Relaxed crystal structures

HfBeSi (P63/mmc), relaxed in r2SCAN+rVV10:
{"group": "P6_3/mmc", "cell": {"a": 3.691, "c": 7.079}, "sites": [["Hf", "2a", 0, 0, 0], ["Be", "2c", "1/3", "2/3", 0.25], ["Si", "2d", "1/3", "2/3", 0.75]]}

HfB2 (P6/mmm), relaxed in r2SCAN+rVV10:
{"group": "P6/mmm", "cell": {"a": 3.132, "c": 3.471}, "sites": [["Hf", "1a", 0, 0, 0], ["B", "2d", "1/3", "2/3", 0.5]]}

Hf3ZnN (Pm-3m), relaxed in r2SCAN+rVV10:
{"group": "Pm-3m", "cell": {"a": 4.356}, "sites": [["Zn", "1a", 0, 0, 0], ["N", "1b", 0.5, 0.5, 0.5], ["Hf", "3c", 0, 0.5, 0.5]]}

Hf3N (P6322), relaxed in r2SCAN+rVV10:
{"group": "P6_322", "cell": {"a": 5.545, "c": 5.173}, "sites": [["Hf", "6g", 0.3459, 0, 0], ["N", "2c", "1/3", "2/3", 0.25]]}
